Relaxed structures from a DFT study of CH2CHCH adsorbed on Si/Ti-terminated C54-TiSi2(131) (axes a < b < c)

They can include metastable forms and reference structures, such as a clean host or a free molecule. Learned potentials proposed many of the starting structures, and made any amorphous part.

A slab (C3H4Si48Ti24), relaxed in rev-vdW-DF2 with the first 36 atoms held:
79
Lattice="11.2998 0 0 -0.3276 9.7828 0 0 0 22.5" pbc="T T F"
Ti 2.534 0.134 6.02
Si -0.004 1.211 6
Si 8.731 2.317 6.04
Ti 6.192 3.394 6.02
Si 3.653 4.472 6
Si 1.088 5.578 6.04
Ti 9.849 6.655 6.02
Si 7.311 7.733 6
Si 4.746 8.839 6.04
Si 6.667 0.95 6.576
Si 4.103 2.057 6.615
Ti 1.564 3.134 6.596
Si 10.325 4.211 6.576
Si 7.76 5.317 6.615
Ti 5.221 6.395 6.596
Si 2.682 7.472 6.576
Si 0.117 8.578 6.615
Ti 8.879 9.656 6.596
Si 4.083 0.167 8.302
Si 1.518 1.274 8.342
Ti 10.279 2.351 8.322
Si 7.74 3.428 8.302
Si 5.175 4.535 8.342
Ti 2.636 5.612 8.322
Si 0.098 6.689 8.302
Si 8.832 7.796 8.342
Ti 6.294 8.873 8.322
Si 8.189 1.013 8.918
Ti 5.651 2.09 8.898
Si 3.112 3.168 8.878
Si 0.547 4.274 8.918
Ti 9.308 5.351 8.898
Si 6.769 6.428 8.878
Si 4.204 7.535 8.918
Ti 1.666 8.612 8.898
Si 10.427 9.69 8.878
Si 0.515 2.392 10.637
Si 4.172 5.651 10.619
Si 7.824 8.899 10.614
Si 5.603 0.258 10.671
Ti 3.044 1.333 10.681
Si 9.263 3.517 10.68
Ti 6.704 4.587 10.677
Si 1.614 6.769 10.668
Ti 10.352 7.844 10.66
Ti 9.722 1.037 11.198
Si 7.231 2.148 11.171
Ti 2.083 4.297 11.233
Si 10.882 5.407 11.183
Si 3.217 8.675 11.192
Si 0.936 0.001 11.261
Si 4.602 3.275 11.275
Si 8.261 6.522 11.293
Ti 5.725 7.566 11.273
Si 0.646 7.8 12.841
Ti 7.173 0.294 12.873
Si 4.669 1.27 12.873
Ti 10.805 3.543 12.89
Si 8.345 4.53 12.906
Ti 3.148 6.814 12.911
Si 2.015 2.448 13.02
Si 5.67 5.684 12.966
Si 9.316 8.988 12.966
Ti 6.221 3.24 13.441
Si 11.245 1.059 13.464
Si 8.769 2.11 13.531
Si 3.647 4.298 13.507
Si 1.09 5.388 13.523
Ti 9.871 6.508 13.452
Si 7.349 7.567 13.506
Si 4.871 8.699 13.532
Ti 2.211 9.722 13.508
C 3.513 8.168 14.713
H 3.352 7.082 14.957
H 4.164 1.121 15.528
C 2.789 9.005 15.626
C 3.234 0.601 15.759
H 1.942 8.517 16.13
H 2.526 1.139 16.389

A slab (C3H4Si48Ti24), relaxed in rev-vdW-DF2 with the first 36 atoms held:
79
Lattice="11.2998 0 0 -0.3276 9.7828 0 0 0 22.5" pbc="T T F"
Ti 2.534 0.134 6.02
Si -0.004 1.211 6
Si 8.731 2.317 6.04
Ti 6.192 3.394 6.02
Si 3.653 4.472 6
Si 1.088 5.578 6.04
Ti 9.849 6.655 6.02
Si 7.311 7.733 6
Si 4.746 8.839 6.04
Si 6.667 0.95 6.576
Si 4.103 2.057 6.615
Ti 1.564 3.134 6.596
Si 10.325 4.211 6.576
Si 7.76 5.317 6.615
Ti 5.221 6.395 6.596
Si 2.682 7.472 6.576
Si 0.117 8.578 6.615
Ti 8.879 9.656 6.596
Si 4.083 0.167 8.302
Si 1.518 1.274 8.342
Ti 10.279 2.351 8.322
Si 7.74 3.428 8.302
Si 5.175 4.535 8.342
Ti 2.636 5.612 8.322
Si 0.098 6.689 8.302
Si 8.832 7.796 8.342
Ti 6.294 8.873 8.322
Si 8.189 1.013 8.918
Ti 5.651 2.09 8.898
Si 3.112 3.168 8.878
Si 0.547 4.274 8.918
Ti 9.308 5.351 8.898
Si 6.769 6.428 8.878
Si 4.204 7.535 8.918
Ti 1.666 8.612 8.898
Si 10.427 9.69 8.878
Si 0.513 2.384 10.625
Si 4.173 5.641 10.611
Si 7.827 8.914 10.627
Si 5.602 0.259 10.676
Ti 3.042 1.331 10.684
Si 9.26 3.511 10.669
Ti 6.696 4.585 10.658
Si 1.622 6.784 10.681
Ti 10.358 7.859 10.685
Ti 9.725 1.038 11.22
Si 7.223 2.146 11.176
Ti 2.083 4.294 11.225
Si 10.879 5.413 11.186
Ti 5.737 7.564 11.198
Si 3.244 8.676 11.175
Si 4.608 3.263 11.296
Si 8.25 6.532 11.283
Si 0.624 9.775 11.294
Si 8.278 4.535 12.815
Ti 7.144 0.281 12.88
Si 4.689 1.268 12.905
Ti 10.78 3.583 12.94
Ti 3.197 6.822 12.868
Si 2.014 2.442 12.964
Si 5.665 5.736 12.982
Si 0.694 7.782 12.96
Si 9.292 8.991 12.993
Si -0.02 1.045 13.486
Si 8.728 2.123 13.519
Ti 6.21 3.247 13.451
Si 3.704 4.315 13.512
Si 1.315 5.349 13.468
Ti 9.822 6.461 13.514
Si 7.279 7.586 13.495
Si 4.798 8.625 13.537
Ti 2.236 9.768 13.45
C -0.068 4.989 14.661
H 10.834 3.973 14.96
C 10.85 6.065 15.55
H 8.753 5.572 15.733
H 0.308 6.809 15.819
C 9.532 6.328 15.89
H 9.272 7.169 16.533

A slab (C3H4Si48Ti24), relaxed in rev-vdW-DF2 with the first 36 atoms held:
79
Lattice="11.2998 0 0 -0.3276 9.7828 0 0 0 22.5" pbc="T T F"
Ti 2.534 0.134 6.02
Si -0.004 1.211 6
Si 8.731 2.317 6.04
Ti 6.192 3.394 6.02
Si 3.653 4.472 6
Si 1.088 5.578 6.04
Ti 9.849 6.655 6.02
Si 7.311 7.733 6
Si 4.746 8.839 6.04
Si 6.667 0.95 6.576
Si 4.103 2.057 6.615
Ti 1.564 3.134 6.596
Si 10.325 4.211 6.576
Si 7.76 5.317 6.615
Ti 5.221 6.395 6.596
Si 2.682 7.472 6.576
Si 0.117 8.578 6.615
Ti 8.879 9.656 6.596
Si 4.083 0.167 8.302
Si 1.518 1.274 8.342
Ti 10.279 2.351 8.322
Si 7.74 3.428 8.302
Si 5.175 4.535 8.342
Ti 2.636 5.612 8.322
Si 0.098 6.689 8.302
Si 8.832 7.796 8.342
Ti 6.294 8.873 8.322
Si 8.189 1.013 8.918
Ti 5.651 2.09 8.898
Si 3.112 3.168 8.878
Si 0.547 4.274 8.918
Ti 9.308 5.351 8.898
Si 6.769 6.428 8.878
Si 4.204 7.535 8.918
Ti 1.666 8.612 8.898
Si 10.427 9.69 8.878
Si 0.531 2.408 10.612
Si 4.179 5.667 10.617
Si 5.614 0.246 10.677
Ti 3.041 1.331 10.651
Si 9.277 3.511 10.685
Ti 6.701 4.566 10.7
Si 1.604 6.781 10.666
Ti 10.345 7.866 10.688
Si 7.813 8.919 10.65
Ti 9.767 1.037 11.137
Si 7.243 2.118 11.194
Ti 2.093 4.32 11.203
Si 10.886 5.422 11.175
Si 8.289 6.475 11.209
Si 3.196 8.669 11.153
Si 0.945 0.016 11.259
Si 4.584 3.288 11.26
Ti 5.704 7.576 11.36
Si 4.584 1.271 12.75
Ti 10.828 3.564 12.871
Si 8.35 4.509 12.938
Ti 3.162 6.811 12.87
Si 0.692 7.815 12.899
Si 2.018 2.498 12.975
Si 5.615 5.646 13.017
Si 9.327 9.078 13.004
Ti 7.11 0.381 13.118
Si 7.447 7.459 13.305
Ti 2.488 0.024 13.415
Ti 9.866 6.532 13.421
Si 0.026 1.077 13.457
Si 8.95 2.024 13.463
Ti 6.224 3.149 13.467
Si 3.558 4.346 13.534
Si 1.104 5.409 13.524
Si 4.556 8.768 13.693
C 5.945 8.953 14.96
C 6.376 1.661 15.104
H 5.284 1.798 15.279
C 6.871 0.336 15.447
H 6.296 8.002 15.392
H 6.964 2.466 15.599
H 7.733 0.258 16.117

A slab (C3H4Si48Ti24), relaxed in rev-vdW-DF2 with the first 36 atoms held:
79
Lattice="11.2998 0 0 -0.3276 9.7828 0 0 0 22.5" pbc="T T F"
Ti 2.534 0.134 6.02
Si -0.004 1.211 6
Si 8.731 2.317 6.04
Ti 6.192 3.394 6.02
Si 3.653 4.472 6
Si 1.088 5.578 6.04
Ti 9.849 6.655 6.02
Si 7.311 7.733 6
Si 4.746 8.839 6.04
Si 6.667 0.95 6.576
Si 4.103 2.057 6.615
Ti 1.564 3.134 6.596
Si 10.325 4.211 6.576
Si 7.76 5.317 6.615
Ti 5.221 6.395 6.596
Si 2.682 7.472 6.576
Si 0.117 8.578 6.615
Ti 8.879 9.656 6.596
Si 4.083 0.167 8.302
Si 1.518 1.274 8.342
Ti 10.279 2.351 8.322
Si 7.74 3.428 8.302
Si 5.175 4.535 8.342
Ti 2.636 5.612 8.322
Si 0.098 6.689 8.302
Si 8.832 7.796 8.342
Ti 6.294 8.873 8.322
Si 8.189 1.013 8.918
Ti 5.651 2.09 8.898
Si 3.112 3.168 8.878
Si 0.547 4.274 8.918
Ti 9.308 5.351 8.898
Si 6.769 6.428 8.878
Si 4.204 7.535 8.918
Ti 1.666 8.612 8.898
Si 10.427 9.69 8.878
Ti 3.054 1.311 10.65
Si 0.526 2.403 10.623
Si 4.174 5.635 10.613
Si 7.832 8.907 10.616
Si 5.599 0.258 10.677
Si 9.263 3.524 10.698
Ti 6.719 4.581 10.666
Si 1.607 6.776 10.679
Ti 10.36 7.85 10.668
Si 0.95 0.004 11.247
Ti 9.737 1.042 11.184
Si 7.246 2.14 11.184
Si 10.875 5.409 11.188
Ti 5.739 7.567 11.202
Si 3.238 8.661 11.177
Si 4.618 3.245 11.31
Ti 2.1 4.305 11.307
Si 8.272 6.51 11.272
Ti 7.141 0.274 12.885
Si 4.682 1.256 12.886
Si 1.997 2.395 12.931
Ti 10.81 3.542 12.902
Si 5.619 5.703 12.884
Ti 3.144 6.814 12.883
Si 0.676 7.831 12.904
Si 9.29 9.002 12.942
Si 8.331 4.541 12.996
Ti 9.841 6.539 13.444
Ti 2.223 9.766 13.439
Si 11.235 1.049 13.468
Si 8.768 2.097 13.51
Ti 6.214 3.232 13.514
Si 1.007 5.46 13.514
Si 7.26 7.546 13.467
Si 4.766 8.621 13.549
Si 3.646 4.428 13.678
C 4.412 3.304 14.988
H 3.764 2.469 15.262
H 6.407 5.386 15.393
C 6.623 4.346 15.631
C 5.604 3.398 15.752
H 7.554 4.177 16.175
H 5.836 2.503 16.346

A slab (C3H4Si48Ti24), relaxed in rev-vdW-DF2 with the first 36 atoms held:
79
Lattice="11.2998 0 0 -0.3276 9.7828 0 0 0 22.5" pbc="T T F"
Ti 2.534 0.134 6.02
Si -0.004 1.211 6
Si 8.731 2.317 6.04
Ti 6.192 3.394 6.02
Si 3.653 4.472 6
Si 1.088 5.578 6.04
Ti 9.849 6.655 6.02
Si 7.311 7.733 6
Si 4.746 8.839 6.04
Si 6.667 0.95 6.576
Si 4.103 2.057 6.615
Ti 1.564 3.134 6.596
Si 10.325 4.211 6.576
Si 7.76 5.317 6.615
Ti 5.221 6.395 6.596
Si 2.682 7.472 6.576
Si 0.117 8.578 6.615
Ti 8.879 9.656 6.596
Si 4.083 0.167 8.302
Si 1.518 1.274 8.342
Ti 10.279 2.351 8.322
Si 7.74 3.428 8.302
Si 5.175 4.535 8.342
Ti 2.636 5.612 8.322
Si 0.098 6.689 8.302
Si 8.832 7.796 8.342
Ti 6.294 8.873 8.322
Si 8.189 1.013 8.918
Ti 5.651 2.09 8.898
Si 3.112 3.168 8.878
Si 0.547 4.274 8.918
Ti 9.308 5.351 8.898
Si 6.769 6.428 8.878
Si 4.204 7.535 8.918
Ti 1.666 8.612 8.898
Si 10.427 9.69 8.878
Ti 3.062 1.319 10.643
Si 0.516 2.388 10.63
Si 4.165 5.648 10.602
Si 7.838 8.931 10.629
Si 5.606 0.248 10.667
Si 9.231 3.511 10.663
Ti 6.687 4.59 10.657
Si 1.625 6.777 10.676
Ti 10.359 7.837 10.68
Si 7.185 2.146 11.169
Si 10.871 5.398 11.182
Si 8.243 6.537 11.241
Ti 5.742 7.569 11.206
Si 3.247 8.67 11.168
Si 0.654 9.76 11.213
Si 4.582 3.275 11.294
Ti 2.077 4.306 11.265
Ti 9.712 1.063 11.352
Si 8.24 4.576 12.819
Ti 7.157 0.287 12.898
Si 4.685 1.267 12.879
Si 2.089 2.441 12.949
Ti 3.197 6.823 12.861
Ti 10.757 3.54 12.961
Si 5.644 5.741 12.964
Si 0.679 7.79 12.956
Si 9.283 8.911 12.995
Si 0.151 0.902 13.331
Ti 6.165 3.265 13.425
Ti 2.25 9.759 13.434
Si 3.685 4.346 13.535
Si 1.22 5.463 13.528
Ti 9.865 6.426 13.451
Si 7.269 7.564 13.504
Si 4.791 8.641 13.537
Si 8.609 2.264 13.592
C -0.114 4.904 14.682
C 11.131 3.526 15.109
C 9.816 2.863 15.222
H 10.537 5.652 15.252
H 0.711 3.033 15.53
H 9.041 3.516 15.669
H 9.882 1.902 15.755
